Relaxed structures from a DFT study of Al(acac)(CH3)2 adsorbed on Mo(321)

They can include metastable forms and reference structures, such as a clean host or a free molecule. Learned potentials proposed many of the starting structures, and made any amorphous part.

A slab (AlC7H13Mo99O2), relaxed in rev-vdW-DF2 with the first 45 atoms held:
122
Lattice="13.6343 0 0 -5.9991 12.2436 0 0 0 27.5" pbc="T T F"
Mo 0 0 6
Mo 2.363 1.36 6
Mo 4.727 2.721 6
Mo 7.09 4.081 6
Mo 9.453 5.442 6
Mo -1.818 6.802 6
Mo 0.545 8.162 6
Mo 2.909 9.523 6
Mo 5.272 10.883 6
Mo 9.271 0.291 6.841
Mo 11.635 1.652 6.841
Mo 0.364 3.012 6.841
Mo 2.727 4.373 6.841
Mo 5.09 5.733 6.841
Mo 7.453 7.093 6.841
Mo -3.818 8.454 6.841
Mo -1.454 9.814 6.841
Mo 0.909 11.175 6.841
Mo 4.908 0.583 7.683
Mo 7.272 1.943 7.683
Mo 9.635 3.304 7.683
Mo -1.636 4.664 7.683
Mo 0.727 6.025 7.683
Mo 3.09 7.385 7.683
Mo 5.454 8.745 7.683
Mo 7.817 10.106 7.683
Mo -3.454 11.466 7.683
Mo 0.545 0.875 8.525
Mo 2.909 2.235 8.525
Mo 5.272 3.595 8.525
Mo 7.635 4.956 8.525
Mo 9.998 6.316 8.525
Mo -1.272 7.677 8.525
Mo 1.091 9.037 8.525
Mo 3.454 10.397 8.525
Mo 5.817 11.758 8.525
Mo 9.817 1.166 9.366
Mo 12.18 2.526 9.366
Mo 0.909 3.887 9.366
Mo 3.272 5.247 9.366
Mo 5.636 6.608 9.366
Mo 7.999 7.968 9.366
Mo -3.272 9.328 9.366
Mo -0.909 10.689 9.366
Mo 1.454 12.049 9.366
Mo 3.1 0.116 10.214
Mo 5.47 1.471 10.213
Mo 7.829 2.836 10.21
Mo 10.194 4.195 10.222
Mo -1.082 5.557 10.223
Mo 1.282 6.912 10.22
Mo 3.646 8.269 10.224
Mo 6.006 9.639 10.214
Mo -5.264 10.999 10.217
Mo 1.666 9.927 11.04
Mo 4.015 11.279 11.027
Mo 12.376 0.416 11.081
Mo 1.113 1.778 11.068
Mo 3.483 3.141 11.069
Mo 5.854 4.503 11.069
Mo 8.219 5.866 11.07
Mo -3.057 7.226 11.075
Mo -0.692 8.582 11.081
Mo 8.018 0.687 11.907
Mo 10.376 2.062 11.931
Mo -0.892 3.435 11.918
Mo 1.477 4.798 11.913
Mo 3.841 6.148 11.906
Mo 6.213 7.51 11.909
Mo 8.572 8.875 11.908
Mo -2.705 10.243 11.905
Mo -0.339 11.573 11.891
Mo 3.661 0.991 12.766
Mo 6.009 2.323 12.772
Mo 8.381 3.713 12.765
Mo 10.744 5.054 12.801
Mo -0.535 6.427 12.784
Mo 1.83 7.817 12.77
Mo 4.19 9.141 12.752
Mo 6.544 10.513 12.777
Mo -4.716 11.87 12.776
Mo 12.921 1.265 13.482
Mo 1.612 2.603 13.486
Mo 3.967 3.952 13.487
Mo 6.336 5.316 13.483
Mo 8.709 6.681 13.484
Mo -2.58 8.046 13.484
Mo -0.219 9.43 13.471
Mo 2.183 10.86 13.575
Mo 4.559 12.104 13.562
Mo 8.47 1.648 14.228
Mo -0.358 4.247 14.233
Mo 2.022 5.623 14.221
Mo 4.37 6.962 14.217
Mo 6.733 8.314 14.222
Mo -4.562 9.676 14.22
Mo -2.15 11.088 14.225
Mo 6.117 0.213 14.322
Mo 10.912 2.831 14.285
C 3.535 11.344 15.664
C 10.48 0.22 15.755
C 2.065 11.356 15.79
O 7.492 0.452 16.032
O 9.902 1.549 15.976
H 3.98 10.389 15.96
H 7.257 3.615 16.092
H 12.468 0.809 16.38
H 6.186 11.296 16.366
H 1.845 9.335 16.49
C 11.723 0.023 16.594
H 0.369 10.315 16.637
C 1.466 10.338 16.738
C 7.633 3.347 17.094
Al 8.462 1.575 17.223
H 8.344 4.139 17.384
H 11.48 0.063 17.672
H 6.772 3.404 17.782
H 1.718 10.565 17.789
H 3.393 11.935 18.77
C 8.916 0.675 18.9
H 8.015 0.523 19.516
H 9.606 1.295 19.496

A slab (AlC7H13Mo99O2), relaxed in rev-vdW-DF2 with the first 45 atoms held:
122
Lattice="13.6343 0 0 -5.9991 12.2436 0 0 0 27.5" pbc="T T F"
Mo 0 0 6
Mo 2.363 1.36 6
Mo 4.727 2.721 6
Mo 7.09 4.081 6
Mo 9.453 5.442 6
Mo -1.818 6.802 6
Mo 0.545 8.162 6
Mo 2.909 9.523 6
Mo 5.272 10.883 6
Mo 9.271 0.291 6.841
Mo 11.635 1.652 6.841
Mo 0.364 3.012 6.841
Mo 2.727 4.373 6.841
Mo 5.09 5.733 6.841
Mo 7.453 7.093 6.841
Mo -3.818 8.454 6.841
Mo -1.454 9.814 6.841
Mo 0.909 11.175 6.841
Mo 4.908 0.583 7.683
Mo 7.272 1.943 7.683
Mo 9.635 3.304 7.683
Mo -1.636 4.664 7.683
Mo 0.727 6.025 7.683
Mo 3.09 7.385 7.683
Mo 5.454 8.745 7.683
Mo 7.817 10.106 7.683
Mo -3.454 11.466 7.683
Mo 0.545 0.875 8.525
Mo 2.909 2.235 8.525
Mo 5.272 3.595 8.525
Mo 7.635 4.956 8.525
Mo 9.998 6.316 8.525
Mo -1.272 7.677 8.525
Mo 1.091 9.037 8.525
Mo 3.454 10.397 8.525
Mo 5.817 11.758 8.525
Mo 9.817 1.166 9.366
Mo 12.18 2.526 9.366
Mo 0.909 3.887 9.366
Mo 3.272 5.247 9.366
Mo 5.636 6.608 9.366
Mo 7.999 7.968 9.366
Mo -3.272 9.328 9.366
Mo -0.909 10.689 9.366
Mo 1.454 12.049 9.366
Mo 3.089 0.117 10.214
Mo 5.463 1.471 10.213
Mo 7.829 2.833 10.204
Mo 10.189 4.195 10.212
Mo -1.087 5.557 10.214
Mo 1.283 6.918 10.215
Mo 3.652 8.276 10.223
Mo 6.006 9.637 10.226
Mo -5.271 11.002 10.224
Mo 12.388 0.42 11.087
Mo 1.11 1.779 11.075
Mo 3.481 3.141 11.07
Mo 5.848 4.497 11.051
Mo 8.203 5.866 11.062
Mo -3.062 7.231 11.062
Mo -0.688 8.581 11.056
Mo 1.678 9.939 11.07
Mo 4.035 11.306 11.081
Mo 8.008 0.702 11.907
Mo 10.382 2.076 11.904
Mo -0.899 3.422 11.923
Mo 1.456 4.782 11.895
Mo 3.843 6.135 11.908
Mo 6.199 7.492 11.906
Mo 8.549 8.894 11.914
Mo -2.708 10.241 11.909
Mo -0.36 11.569 11.864
Mo 5.997 2.328 12.742
Mo 8.361 3.693 12.738
Mo 3.658 0.971 12.77
Mo 10.754 5.06 12.766
Mo -0.524 6.431 12.776
Mo 1.856 7.783 12.769
Mo 4.231 9.122 12.795
Mo 6.561 10.506 12.807
Mo -4.713 11.855 12.8
Mo 3.953 3.943 13.444
Mo -2.502 8.085 13.442
Mo 12.846 1.256 13.505
Mo 1.586 2.579 13.48
Mo 8.789 6.758 13.501
Mo -0.175 9.431 13.471
Mo 2.161 10.766 13.466
Mo 4.508 12.141 13.493
Mo 6.338 5.298 13.551
Mo 1.955 5.575 14.208
Mo -2.121 11.104 14.235
Mo 6.17 0.215 14.294
Mo 8.482 1.509 14.251
Mo 10.877 2.989 14.316
Mo -0.362 4.236 14.254
Mo 4.362 6.9 14.298
Mo 6.766 8.303 14.305
Mo -4.503 9.71 14.262
Al 8.591 4.635 15.267
O 9.082 6.416 15.629
O 6.766 5.021 15.701
H 3.88 5.956 16.044
C 6.15 6.255 15.985
C 8.347 7.522 16.038
H -3.62 8.972 16.147
C 7.293 1.02 16.162
C 6.97 7.385 16.374
H 6.661 0.157 16.504
H 10.453 2.82 16.5
H 6.848 1.932 16.592
C 9.748 3.679 16.646
H 8.266 0.815 16.654
C 4.831 6.111 16.696
C 9.183 8.53 16.774
H 6.549 8.098 17.09
H 10.317 4.45 17.188
H 8.572 9.338 17.2
H 9.001 3.242 17.333
H 4.815 5.169 17.268
H 4.626 6.962 17.359
H -3.887 8.038 17.586

A slab (AlC7H13Mo99O2), relaxed in rev-vdW-DF2 with the first 45 atoms held:
122
Lattice="13.6343 0 0 -5.9991 12.2436 0 0 0 27.5" pbc="T T F"
Mo 0 0 6
Mo 2.363 1.36 6
Mo 4.727 2.721 6
Mo 7.09 4.081 6
Mo 9.453 5.442 6
Mo -1.818 6.802 6
Mo 0.545 8.162 6
Mo 2.909 9.523 6
Mo 5.272 10.883 6
Mo 9.271 0.291 6.841
Mo 11.635 1.652 6.841
Mo 0.364 3.012 6.841
Mo 2.727 4.373 6.841
Mo 5.09 5.733 6.841
Mo 7.453 7.093 6.841
Mo -3.818 8.454 6.841
Mo -1.454 9.814 6.841
Mo 0.909 11.175 6.841
Mo 4.908 0.583 7.683
Mo 7.272 1.943 7.683
Mo 9.635 3.304 7.683
Mo -1.636 4.664 7.683
Mo 0.727 6.025 7.683
Mo 3.09 7.385 7.683
Mo 5.454 8.745 7.683
Mo 7.817 10.106 7.683
Mo -3.454 11.466 7.683
Mo 0.545 0.875 8.525
Mo 2.909 2.235 8.525
Mo 5.272 3.595 8.525
Mo 7.635 4.956 8.525
Mo 9.998 6.316 8.525
Mo -1.272 7.677 8.525
Mo 1.091 9.037 8.525
Mo 3.454 10.397 8.525
Mo 5.817 11.758 8.525
Mo 9.817 1.166 9.366
Mo 12.18 2.526 9.366
Mo 0.909 3.887 9.366
Mo 3.272 5.247 9.366
Mo 5.636 6.608 9.366
Mo 7.999 7.968 9.366
Mo -3.272 9.328 9.366
Mo -0.909 10.689 9.366
Mo 1.454 12.049 9.366
Mo 3.103 0.113 10.218
Mo 5.462 1.477 10.225
Mo 7.822 2.84 10.216
Mo 10.181 4.204 10.218
Mo -1.085 5.559 10.214
Mo 1.286 6.912 10.214
Mo 3.647 8.277 10.213
Mo 6.011 9.634 10.208
Mo -5.26 10.996 10.214
Mo 3.475 3.13 11.034
Mo 12.398 0.426 11.069
Mo 1.124 1.78 11.075
Mo 5.83 4.501 11.085
Mo 8.185 5.866 11.086
Mo -3.066 7.218 11.073
Mo -0.692 8.572 11.069
Mo 1.678 9.939 11.072
Mo 4.038 11.306 11.067
Mo 8.03 0.711 11.901
Mo 10.387 2.077 11.906
Mo -0.904 3.434 11.902
Mo 1.464 4.771 11.88
Mo 3.829 6.135 11.885
Mo 6.195 7.507 11.9
Mo 8.557 8.867 11.919
Mo -2.699 10.226 11.9
Mo -0.334 11.581 11.902
Mo 6.01 2.33 12.735
Mo 3.649 0.99 12.758
Mo 8.358 3.719 12.763
Mo 10.729 5.074 12.776
Mo -0.511 6.414 12.767
Mo 1.845 7.775 12.775
Mo 4.225 9.168 12.767
Mo 6.576 10.518 12.77
Mo -4.706 11.871 12.771
Mo 12.871 1.244 13.479
Mo 1.604 2.628 13.45
Mo 3.986 3.982 13.543
Mo 8.665 6.715 13.517
Mo -2.557 8.032 13.476
Mo -0.201 9.386 13.482
Mo 2.15 10.759 13.488
Mo 4.528 12.133 13.476
Mo 6.381 5.353 13.617
Mo 6.209 0.147 14.218
Mo 8.569 1.517 14.211
Mo 10.897 2.886 14.234
Mo -0.391 4.235 14.215
Mo 4.362 7.122 14.236
Mo -4.495 9.701 14.227
Mo -2.165 11.04 14.214
Mo 2.032 5.617 14.326
Mo 6.776 8.405 14.372
C 4.941 3.942 15.624
O 6.045 4.835 15.637
H 6.212 2.222 15.883
C 3.614 4.476 15.946
H 6.09 9.679 16.085
C 3.302 5.882 16.154
H 1.085 6.061 16.235
H 4.483 1.928 16.273
C 5.3 2.662 16.34
O 4.348 6.798 16.34
H 2.948 3.749 16.42
Al 6.204 6.523 16.429
C 6.442 8.734 16.575
C 2.022 6.252 16.861
H 2.014 7.324 17.091
H 7.394 8.943 17.087
H 5.525 2.863 17.404
H 5.675 8.559 17.351
H 1.847 5.656 17.772
H 8.076 5.652 17.933
C 7.067 6.053 18.127
H 6.503 5.252 18.634
H 7.172 6.89 18.832

A slab (AlC7H13Mo99O2), relaxed in rev-vdW-DF2 with the first 45 atoms held:
122
Lattice="13.6343 0 0 -5.9991 12.2436 0 0 0 27.5" pbc="T T F"
Mo 0 0 6
Mo 2.363 1.36 6
Mo 4.727 2.721 6
Mo 7.09 4.081 6
Mo 9.453 5.442 6
Mo -1.818 6.802 6
Mo 0.545 8.162 6
Mo 2.909 9.523 6
Mo 5.272 10.883 6
Mo 9.271 0.291 6.841
Mo 11.635 1.652 6.841
Mo 0.364 3.012 6.841
Mo 2.727 4.373 6.841
Mo 5.09 5.733 6.841
Mo 7.453 7.093 6.841
Mo -3.818 8.454 6.841
Mo -1.454 9.814 6.841
Mo 0.909 11.175 6.841
Mo 4.908 0.583 7.683
Mo 7.272 1.943 7.683
Mo 9.635 3.304 7.683
Mo -1.636 4.664 7.683
Mo 0.727 6.025 7.683
Mo 3.09 7.385 7.683
Mo 5.454 8.745 7.683
Mo 7.817 10.106 7.683
Mo -3.454 11.466 7.683
Mo 0.545 0.875 8.525
Mo 2.909 2.235 8.525
Mo 5.272 3.595 8.525
Mo 7.635 4.956 8.525
Mo 9.998 6.316 8.525
Mo -1.272 7.677 8.525
Mo 1.091 9.037 8.525
Mo 3.454 10.397 8.525
Mo 5.817 11.758 8.525
Mo 9.817 1.166 9.366
Mo 12.18 2.526 9.366
Mo 0.909 3.887 9.366
Mo 3.272 5.247 9.366
Mo 5.636 6.608 9.366
Mo 7.999 7.968 9.366
Mo -3.272 9.328 9.366
Mo -0.909 10.689 9.366
Mo 1.454 12.049 9.366
Mo 3.099 0.118 10.225
Mo 5.457 1.482 10.219
Mo 7.818 2.841 10.218
Mo 10.186 4.198 10.212
Mo -1.076 5.552 10.215
Mo 1.284 6.916 10.211
Mo 3.647 8.276 10.212
Mo 6.008 9.636 10.218
Mo -5.259 10.997 10.219
Mo 1.112 1.772 11.036
Mo 12.393 0.417 11.073
Mo 3.466 3.143 11.092
Mo 5.821 4.503 11.084
Mo 8.209 5.86 11.064
Mo -3.054 7.214 11.068
Mo -0.686 8.581 11.071
Mo 1.678 9.946 11.068
Mo 4.035 11.307 11.073
Mo 8.021 0.716 11.908
Mo 10.367 2.07 11.901
Mo -0.901 3.406 11.872
Mo 1.467 4.774 11.899
Mo 3.828 6.143 11.907
Mo 6.193 7.513 11.914
Mo 8.575 8.868 11.899
Mo -2.697 10.225 11.901
Mo -0.332 11.597 11.903
Mo 3.646 0.975 12.739
Mo 5.987 2.367 12.773
Mo 8.367 3.709 12.771
Mo 10.759 5.054 12.759
Mo -0.516 6.414 12.776
Mo 1.859 7.809 12.768
Mo 4.207 9.139 12.8
Mo 6.569 10.513 12.771
Mo -4.712 11.881 12.76
Mo 12.874 1.267 13.448
Mo 6.331 5.357 13.47
Mo 8.716 6.672 13.473
Mo -2.562 8.028 13.482
Mo -0.214 9.403 13.487
Mo 2.163 10.768 13.483
Mo 4.507 12.121 13.478
Mo 1.629 2.637 13.56
Mo 4.005 4.005 13.633
Mo 6.202 0.163 14.212
Mo 8.53 1.523 14.233
Mo 10.873 2.866 14.209
Mo 1.999 5.782 14.244
Mo 6.78 8.358 14.217
Mo -4.522 9.684 14.216
Mo -2.159 11.034 14.217
Mo -0.355 4.249 14.319
Mo 4.411 7.03 14.336
C 2.568 2.668 15.643
O 3.651 3.617 15.726
H 3.891 0.989 15.897
C 1.211 3.149 15.958
H 2.167 0.622 16.221
C 0.824 4.545 16.152
H -1.396 4.679 16.156
H 5.496 6.565 16.181
C 2.953 1.383 16.338
H 0.577 2.397 16.437
O 1.835 5.508 16.352
H 3.951 7.517 16.544
C -0.484 4.861 16.827
C 4.559 6.612 16.803
Al 3.466 4.941 16.999
H -0.524 5.924 17.093
H 3.131 1.556 17.416
H -0.682 4.228 17.707
H 4.968 6.874 17.795
C 3.334 4.165 18.795
H 2.507 3.442 18.88
H 4.256 3.636 19.087
H 3.16 4.947 19.552

A slab (AlC7H13Mo99O2), relaxed in rev-vdW-DF2 with the first 45 atoms held:
122
Lattice="13.6343 0 0 -5.9991 12.2436 0 0 0 27.5" pbc="T T F"
Mo 0 0 6
Mo 2.363 1.36 6
Mo 4.727 2.721 6
Mo 7.09 4.081 6
Mo 9.453 5.442 6
Mo -1.818 6.802 6
Mo 0.545 8.162 6
Mo 2.909 9.523 6
Mo 5.272 10.883 6
Mo 9.271 0.291 6.841
Mo 11.635 1.652 6.841
Mo 0.364 3.012 6.841
Mo 2.727 4.373 6.841
Mo 5.09 5.733 6.841
Mo 7.453 7.093 6.841
Mo -3.818 8.454 6.841
Mo -1.454 9.814 6.841
Mo 0.909 11.175 6.841
Mo 4.908 0.583 7.683
Mo 7.272 1.943 7.683
Mo 9.635 3.304 7.683
Mo -1.636 4.664 7.683
Mo 0.727 6.025 7.683
Mo 3.09 7.385 7.683
Mo 5.454 8.745 7.683
Mo 7.817 10.106 7.683
Mo -3.454 11.466 7.683
Mo 0.545 0.875 8.525
Mo 2.909 2.235 8.525
Mo 5.272 3.595 8.525
Mo 7.635 4.956 8.525
Mo 9.998 6.316 8.525
Mo -1.272 7.677 8.525
Mo 1.091 9.037 8.525
Mo 3.454 10.397 8.525
Mo 5.817 11.758 8.525
Mo 9.817 1.166 9.366
Mo 12.18 2.526 9.366
Mo 0.909 3.887 9.366
Mo 3.272 5.247 9.366
Mo 5.636 6.608 9.366
Mo 7.999 7.968 9.366
Mo -3.272 9.328 9.366
Mo -0.909 10.689 9.366
Mo 1.454 12.049 9.366
Mo 3.1 0.105 10.221
Mo 5.463 1.472 10.213
Mo 7.824 2.835 10.214
Mo 10.191 4.194 10.221
Mo -1.082 5.557 10.216
Mo 1.283 6.919 10.215
Mo 3.646 8.285 10.218
Mo 6.013 9.637 10.205
Mo -5.258 10.998 10.231
Mo 12.401 0.422 11.071
Mo 1.123 1.783 11.068
Mo 3.49 3.131 11.07
Mo 5.846 4.501 11.073
Mo 8.209 5.858 11.07
Mo -3.055 7.207 11.055
Mo -0.703 8.582 11.077
Mo 1.669 9.945 11.061
Mo 4.042 11.305 11.077
Mo 8.022 0.709 11.904
Mo 10.38 2.077 11.909
Mo -0.884 3.43 11.902
Mo 1.484 4.789 11.909
Mo 3.84 6.15 11.901
Mo 6.192 7.513 11.865
Mo 8.563 8.834 11.884
Mo -2.72 10.204 11.93
Mo -0.355 11.582 11.919
Mo 3.644 1.009 12.774
Mo 6.009 2.344 12.778
Mo 8.367 3.705 12.762
Mo 10.734 5.07 12.77
Mo -0.534 6.43 12.764
Mo 1.824 7.791 12.768
Mo 4.199 9.134 12.758
Mo 6.582 10.498 12.795
Mo -4.685 11.848 12.779
Mo 12.895 1.236 13.478
Mo 1.619 2.607 13.487
Mo 3.987 3.962 13.483
Mo 6.331 5.347 13.478
Mo 8.661 6.703 13.452
Mo -2.501 8.05 13.527
Mo -0.138 9.424 13.491
Mo 2.175 10.772 13.472
Mo 4.521 12.124 13.49
Mo 6.165 0.153 14.248
Mo 8.551 1.522 14.22
Mo 10.913 2.898 14.217
Mo -0.361 4.244 14.218
Mo 1.997 5.597 14.224
Mo 4.341 6.955 14.198
Mo -4.529 9.574 14.337
Mo 6.764 8.438 14.355
Mo -2.102 11.12 14.354
O -3.005 8.68 15.545
Al 6.98 11.013 15.501
H 1.378 1.129 15.938
H -0.442 8.092 16.072
O -4.874 10.671 16.112
C -2.089 9.492 16.181
C -3.691 11.438 16.183
H 6.439 8.002 16.504
C 6.305 9.118 16.48
C 2.062 0.608 16.633
H 12.454 1.089 16.611
C -2.495 10.776 16.609
H 2.999 1.18 16.669
H 5.252 9.318 16.731
C 12.178 0.038 16.802
C -0.922 8.775 16.793
H 5.078 12.228 16.776
H -0.173 9.486 17.164
H -1.772 11.345 17.198
H 6.946 9.456 17.312
H 1.589 0.613 17.633
H -1.277 8.158 17.639
H 6.517 12.024 17.823

A slab (AlC7H13Mo99O2), relaxed in rev-vdW-DF2 with the first 45 atoms held:
122
Lattice="13.6343 0 0 -5.9991 12.2436 0 0 0 27.5" pbc="T T F"
Mo 0 0 6
Mo 2.363 1.36 6
Mo 4.727 2.721 6
Mo 7.09 4.081 6
Mo 9.453 5.442 6
Mo -1.818 6.802 6
Mo 0.545 8.162 6
Mo 2.909 9.523 6
Mo 5.272 10.883 6
Mo 9.271 0.291 6.841
Mo 11.635 1.652 6.841
Mo 0.364 3.012 6.841
Mo 2.727 4.373 6.841
Mo 5.09 5.733 6.841
Mo 7.453 7.093 6.841
Mo -3.818 8.454 6.841
Mo -1.454 9.814 6.841
Mo 0.909 11.175 6.841
Mo 4.908 0.583 7.683
Mo 7.272 1.943 7.683
Mo 9.635 3.304 7.683
Mo -1.636 4.664 7.683
Mo 0.727 6.025 7.683
Mo 3.09 7.385 7.683
Mo 5.454 8.745 7.683
Mo 7.817 10.106 7.683
Mo -3.454 11.466 7.683
Mo 0.545 0.875 8.525
Mo 2.909 2.235 8.525
Mo 5.272 3.595 8.525
Mo 7.635 4.956 8.525
Mo 9.998 6.316 8.525
Mo -1.272 7.677 8.525
Mo 1.091 9.037 8.525
Mo 3.454 10.397 8.525
Mo 5.817 11.758 8.525
Mo 9.817 1.166 9.366
Mo 12.18 2.526 9.366
Mo 0.909 3.887 9.366
Mo 3.272 5.247 9.366
Mo 5.636 6.608 9.366
Mo 7.999 7.968 9.366
Mo -3.272 9.328 9.366
Mo -0.909 10.689 9.366
Mo 1.454 12.049 9.366
Mo 3.093 0.114 10.221
Mo 5.466 1.473 10.205
Mo 7.823 2.826 10.222
Mo 10.184 4.194 10.223
Mo -1.083 5.557 10.218
Mo 1.28 6.922 10.218
Mo 3.643 8.282 10.221
Mo 5.997 9.64 10.216
Mo -5.269 10.998 10.215
Mo 12.396 0.416 11.067
Mo 1.121 1.78 11.062
Mo 3.498 3.139 11.074
Mo 5.859 4.502 11.079
Mo 8.213 5.851 11.074
Mo -3.064 7.217 11.071
Mo -0.7 8.578 11.067
Mo 1.665 9.951 11.075
Mo 4.027 11.308 11.077
Mo 7.998 0.7 11.905
Mo 10.38 2.061 11.916
Mo -0.884 3.43 11.899
Mo 1.485 4.79 11.903
Mo 3.839 6.155 11.914
Mo 6.197 7.512 11.908
Mo 8.529 8.848 11.866
Mo -2.757 10.203 11.889
Mo -0.383 11.564 11.86
Mo 3.647 0.967 12.736
Mo 6.013 2.318 12.811
Mo 8.388 3.688 12.809
Mo 10.749 5.067 12.776
Mo -0.522 6.425 12.77
Mo 1.826 7.794 12.768
Mo 4.191 9.142 12.776
Mo 6.575 10.491 12.769
Mo -4.69 11.835 12.768
Mo -2.595 8.07 13.445
Mo 12.895 1.226 13.475
Mo 1.608 2.592 13.47
Mo 3.989 3.952 13.497
Mo 6.336 5.318 13.489
Mo 8.699 6.705 13.476
Mo -0.214 9.44 13.455
Mo 2.132 10.818 13.475
Mo 4.528 12.139 13.475
Mo 10.972 2.901 14.231
Mo -0.342 4.237 14.227
Mo 2.014 5.598 14.219
Mo 4.354 6.961 14.228
Mo 6.756 8.334 14.234
Mo 6.152 0.191 14.303
Mo 8.598 1.618 14.339
Mo -4.602 9.705 14.325
Mo -2.163 11.018 14.376
Al 6.329 2.651 15.59
H 3.289 1.936 15.999
O -3.568 10.497 16.002
C 4.511 0.168 16.21
O 5.752 0.837 16.227
H -2.733 7.955 16.305
H 8.984 1.296 16.515
C 8.245 2.14 16.536
C -2.373 10.069 16.509
H 2.406 0.515 16.616
C 3.364 1.047 16.647
C -1.361 11.026 16.639
H 8.782 3.058 16.819
H 4.559 4.156 16.768
H 6.157 4.921 16.811
C 5.633 3.955 16.905
C -2.276 8.667 17.015
H -0.375 10.682 16.963
H -1.232 8.376 17.188
H 7.59 1.854 17.377
H 3.553 1.386 17.684
H 5.787 3.582 17.933
H -2.831 8.579 17.966
